Relaxed structures from a DFT study of SiF2 adsorbed on Ir(111), with a quarter layer of O in fcc hollows (2×2)

They can include metastable forms and reference structures, such as a clean host or a free molecule. Learned potentials proposed many of the starting structures, and made any amorphous part.

A slab (F2Ir64O4Si), relaxed in r2SCAN+rVV10 with the first 32 atoms held:
71
Lattice="10.8437 0 0 -5.4218 9.3909 0 0 0 25" pbc="T T F"
Ir 0 1.565 5
Ir 2.711 1.565 5
Ir 5.422 1.565 5
Ir 8.133 1.565 5
Ir -1.355 3.913 5
Ir 1.355 3.913 5
Ir 4.066 3.913 5
Ir 6.777 3.913 5
Ir -2.711 6.261 5
Ir 0 6.261 5
Ir 2.711 6.261 5
Ir 5.422 6.261 5
Ir -4.066 8.608 5
Ir -1.355 8.608 5
Ir 1.355 8.608 5
Ir 4.066 8.608 5
Ir 1.355 0.783 7.213
Ir 4.066 0.783 7.213
Ir 6.777 0.783 7.213
Ir 9.488 0.783 7.213
Ir 0 3.13 7.213
Ir 2.711 3.13 7.213
Ir 5.422 3.13 7.213
Ir 8.133 3.13 7.213
Ir -1.355 5.478 7.213
Ir 1.355 5.478 7.213
Ir 4.066 5.478 7.213
Ir 6.777 5.478 7.213
Ir -2.711 7.826 7.213
Ir 0 7.826 7.213
Ir 2.711 7.826 7.213
Ir 5.422 7.826 7.213
Ir 0.007 0 9.386
Ir 8.137 0.001 9.383
Ir -1.351 2.347 9.383
Ir 1.356 2.349 9.402
Ir 4.067 2.346 9.384
Ir 6.783 2.333 9.397
Ir -2.697 4.696 9.406
Ir -0.006 4.691 9.392
Ir 2.711 4.691 9.384
Ir 5.428 4.689 9.387
Ir -4.045 7.039 9.415
Ir -1.36 7.036 9.431
Ir 1.35 7.041 9.382
Ir 4.062 7.049 9.397
Ir -2.71 9.389 9.387
Ir 0.005 9.383 9.377
Ir 6.745 3.884 11.546
Ir 5.398 6.266 11.547
Ir 0.048 1.607 11.637
Ir 2.66 1.599 11.64
Ir 5.467 1.578 11.63
Ir 8.087 1.583 11.624
Ir -1.385 3.926 11.643
Ir 1.354 3.861 11.638
Ir 4.104 3.933 11.558
Ir -2.71 6.285 11.615
Ir 0.002 6.297 11.614
Ir 2.768 6.294 11.632
Ir 4.066 8.55 11.632
Ir -4.067 8.591 11.56
Ir -1.341 8.591 11.617
Ir 1.362 8.611 11.562
O 9.499 0.778 12.849
O 4.059 0.8 12.868
O 1.388 5.473 12.859
O -2.629 6.092 13.618
Si -1.94 4.628 13.824
F 7.885 3.655 14.563
F -0.708 4.723 14.81

A slab (F2Ir64O4Si), relaxed in r2SCAN+rVV10 with the first 32 atoms held:
71
Lattice="10.8437 0 0 -5.4218 9.3909 0 0 0 25" pbc="T T F"
Ir 0 1.565 5
Ir 2.711 1.565 5
Ir 5.422 1.565 5
Ir 8.133 1.565 5
Ir -1.355 3.913 5
Ir 1.355 3.913 5
Ir 4.066 3.913 5
Ir 6.777 3.913 5
Ir -2.711 6.261 5
Ir 0 6.261 5
Ir 2.711 6.261 5
Ir 5.422 6.261 5
Ir -4.066 8.608 5
Ir -1.355 8.608 5
Ir 1.355 8.608 5
Ir 4.066 8.608 5
Ir 1.355 0.783 7.213
Ir 4.066 0.783 7.213
Ir 6.777 0.783 7.213
Ir 9.488 0.783 7.213
Ir 0 3.13 7.213
Ir 2.711 3.13 7.213
Ir 5.422 3.13 7.213
Ir 8.133 3.13 7.213
Ir -1.355 5.478 7.213
Ir 1.355 5.478 7.213
Ir 4.066 5.478 7.213
Ir 6.777 5.478 7.213
Ir -2.711 7.826 7.213
Ir 0 7.826 7.213
Ir 2.711 7.826 7.213
Ir 5.422 7.826 7.213
Ir 0.01 0.018 9.407
Ir 8.135 0.005 9.386
Ir -1.352 2.348 9.41
Ir 1.354 2.346 9.426
Ir 4.071 2.345 9.388
Ir 6.765 2.358 9.392
Ir -2.704 4.688 9.379
Ir 0 4.687 9.386
Ir 2.719 4.685 9.376
Ir 5.43 4.69 9.385
Ir -4.061 7.044 9.382
Ir -1.349 7.042 9.398
Ir 1.362 7.046 9.386
Ir 4.069 7.037 9.4
Ir -2.71 9.389 9.386
Ir 0.01 9.389 9.383
Ir 4.062 8.562 11.542
Ir 0.021 1.562 11.609
Ir 2.683 1.591 11.632
Ir 5.48 1.593 11.634
Ir 8.124 1.561 11.626
Ir -1.353 3.915 11.561
Ir 1.375 3.882 11.616
Ir 4.072 3.911 11.565
Ir 6.771 3.857 11.629
Ir -2.651 6.3 11.635
Ir -0.049 6.294 11.637
Ir 2.756 6.27 11.632
Ir 5.367 6.285 11.635
Ir -1.35 8.547 11.634
Ir -4.085 8.613 11.559
Ir 1.391 8.623 11.562
O 4.077 0.768 12.85
O 6.789 5.487 12.837
O 1.348 5.487 12.863
O -0.216 1.571 13.614
Si 9.012 1.585 13.813
F 8.577 2.865 14.646
F 8.553 0.354 14.702

A slab (Ir64O4), relaxed in r2SCAN+rVV10 with the first 32 atoms held:
68
Lattice="10.8437 0 0 -5.4218 9.3909 0 0 0 25" pbc="T T F"
Ir 0 1.565 5
Ir 2.711 1.565 5
Ir 5.422 1.565 5
Ir 8.133 1.565 5
Ir -1.355 3.913 5
Ir 1.355 3.913 5
Ir 4.066 3.913 5
Ir 6.777 3.913 5
Ir -2.711 6.261 5
Ir 0 6.261 5
Ir 2.711 6.261 5
Ir 5.422 6.261 5
Ir -4.066 8.608 5
Ir -1.355 8.608 5
Ir 1.355 8.608 5
Ir 4.066 8.608 5
Ir 1.355 0.783 7.213
Ir 4.066 0.783 7.213
Ir 6.777 0.783 7.213
Ir 9.488 0.783 7.213
Ir 0 3.13 7.213
Ir 2.711 3.13 7.213
Ir 5.422 3.13 7.213
Ir 8.133 3.13 7.213
Ir -1.355 5.478 7.213
Ir 1.355 5.478 7.213
Ir 4.066 5.478 7.213
Ir 6.777 5.478 7.213
Ir -2.711 7.826 7.213
Ir 0 7.826 7.213
Ir 2.711 7.826 7.213
Ir 5.422 7.826 7.213
Ir -1.349 2.35 9.387
Ir 1.361 2.348 9.405
Ir 4.068 2.349 9.382
Ir 6.781 2.333 9.397
Ir -2.702 4.703 9.39
Ir 0.004 4.691 9.38
Ir 2.716 4.693 9.381
Ir 5.423 4.702 9.398
Ir -4.063 7.05 9.353
Ir -1.349 7.045 9.416
Ir 1.359 7.041 9.388
Ir 4.069 7.046 9.422
Ir -5.409 9.384 9.395
Ir -2.714 9.385 9.399
Ir 0.003 9.384 9.371
Ir 2.721 9.384 9.375
Ir 6.778 3.867 11.548
Ir 0.047 1.597 11.63
Ir 2.66 1.591 11.633
Ir 5.464 1.579 11.626
Ir 8.089 1.587 11.631
Ir -1.389 3.934 11.563
Ir 1.355 3.857 11.635
Ir 4.102 3.932 11.56
Ir -2.689 6.248 11.626
Ir 5.401 6.241 11.627
Ir -0.041 6.284 11.631
Ir 2.75 6.284 11.625
Ir -4.061 8.583 11.608
Ir -1.313 8.591 11.614
Ir 1.358 8.606 11.567
Ir 4.027 8.586 11.616
O 4.062 0.803 12.874
O 9.495 0.803 12.87
O 1.358 5.467 12.865
O 6.772 7.013 12.912

A slab (F2Ir64O4Si), relaxed in rev-vdW-DF2 with the first 32 atoms held:
71
Lattice="10.9141 0 0 -5.4571 9.4519 0 0 0 25.1625" pbc="T T F"
Ir 0 1.575 5.032
Ir 2.729 1.575 5.032
Ir 5.457 1.575 5.032
Ir 8.186 1.575 5.032
Ir -1.364 3.938 5.032
Ir 1.364 3.938 5.032
Ir 4.092 3.938 5.032
Ir 6.821 3.938 5.032
Ir -2.729 6.302 5.032
Ir 0 6.302 5.032
Ir 2.729 6.302 5.032
Ir 5.457 6.302 5.032
Ir -4.092 8.664 5.032
Ir -1.364 8.664 5.032
Ir 1.364 8.664 5.032
Ir 4.092 8.664 5.032
Ir 1.364 0.788 7.26
Ir 4.092 0.788 7.26
Ir 6.821 0.788 7.26
Ir 9.55 0.788 7.26
Ir 0 3.15 7.26
Ir 2.729 3.15 7.26
Ir 5.457 3.15 7.26
Ir 8.186 3.15 7.26
Ir -1.364 5.514 7.26
Ir 1.364 5.514 7.26
Ir 4.092 5.514 7.26
Ir 6.821 5.514 7.26
Ir -2.729 7.877 7.26
Ir 0 7.877 7.26
Ir 2.729 7.877 7.26
Ir 5.457 7.877 7.26
Ir 0.006 0 9.447
Ir 8.189 0.002 9.444
Ir -1.361 2.363 9.445
Ir 4.092 2.361 9.446
Ir 2.728 4.722 9.445
Ir 5.463 4.721 9.446
Ir 1.358 7.086 9.444
Ir 0.002 9.445 9.44
Ir -2.728 9.45 9.448
Ir 6.826 2.349 9.461
Ir 1.364 2.365 9.468
Ir -2.716 4.727 9.467
Ir -0.007 4.722 9.454
Ir -4.072 7.083 9.476
Ir -1.37 7.081 9.498
Ir 4.086 7.096 9.46
Ir 6.787 3.912 11.62
Ir 4.129 3.959 11.632
Ir 5.432 6.307 11.623
Ir -4.095 8.648 11.634
Ir 1.369 8.667 11.637
Ir 0.043 1.615 11.709
Ir 2.68 1.607 11.714
Ir 5.498 1.588 11.703
Ir 8.143 1.59 11.696
Ir 1.363 3.89 11.71
Ir -1.395 3.951 11.718
Ir -2.731 6.325 11.693
Ir 0.005 6.335 11.686
Ir 2.78 6.333 11.704
Ir 4.09 8.611 11.704
Ir -1.352 8.65 11.69
O 9.561 0.783 12.941
O 1.398 5.507 12.95
O 4.084 0.805 12.958
O -2.652 6.12 13.704
Si -1.955 4.645 13.919
F 7.934 3.667 14.674
F -0.712 4.753 14.915

A slab (F2Ir64O4Si), relaxed in vdW-DF2 with the first 32 atoms held:
71
Lattice="11.2731 0 0 -5.6365 9.7628 0 0 0 25.99" pbc="T T F"
Ir 0 1.627 5.198
Ir 2.818 1.627 5.198
Ir 5.637 1.627 5.198
Ir 8.455 1.627 5.198
Ir -1.409 4.068 5.198
Ir 1.409 4.068 5.198
Ir 4.227 4.068 5.198
Ir 7.045 4.068 5.198
Ir -2.818 6.509 5.198
Ir 0 6.509 5.198
Ir 2.818 6.509 5.198
Ir 5.637 6.509 5.198
Ir -4.227 8.949 5.198
Ir -1.409 8.949 5.198
Ir 1.409 8.949 5.198
Ir 4.227 8.949 5.198
Ir 1.409 0.814 7.499
Ir 4.227 0.814 7.499
Ir 7.045 0.814 7.499
Ir 9.864 0.814 7.499
Ir 0 3.254 7.499
Ir 2.818 3.254 7.499
Ir 5.637 3.254 7.499
Ir 8.455 3.254 7.499
Ir -1.409 5.695 7.499
Ir 1.409 5.695 7.499
Ir 4.227 5.695 7.499
Ir 7.045 5.695 7.499
Ir -2.818 8.136 7.499
Ir 0 8.136 7.499
Ir 2.818 8.136 7.499
Ir 5.637 8.136 7.499
Ir 0.008 0 9.748
Ir 2.818 0.001 9.75
Ir 8.459 0.005 9.75
Ir -1.406 2.441 9.749
Ir 4.223 2.438 9.747
Ir 2.815 4.878 9.744
Ir 5.64 4.878 9.742
Ir 1.396 7.319 9.747
Ir 0.002 9.753 9.741
Ir 1.402 2.446 9.776
Ir 7.048 2.423 9.761
Ir -2.799 4.878 9.765
Ir -0.009 4.877 9.757
Ir -4.2 7.314 9.783
Ir -1.423 7.313 9.802
Ir 4.214 7.334 9.761
Ir 7.002 4.037 11.988
Ir 4.27 4.094 12.004
Ir 5.613 6.512 11.998
Ir -4.227 8.93 12.008
Ir 1.427 8.955 12.01
Ir 0.083 1.7 12.119
Ir 2.722 1.691 12.123
Ir 5.72 1.671 12.111
Ir 8.357 1.683 12.097
Ir 1.405 3.98 12.117
Ir -1.45 4.088 12.137
Ir -2.82 6.539 12.088
Ir -0.043 6.587 12.078
Ir 2.929 6.563 12.117
Ir 4.239 8.835 12.11
Ir -1.389 8.883 12.098
O 9.87 0.809 13.242
O 4.21 0.835 13.274
O 1.437 5.697 13.258
O -2.723 6.257 14.149
Si -1.986 4.8 14.384
F 8.3 3.787 15.172
F -0.712 4.947 15.361
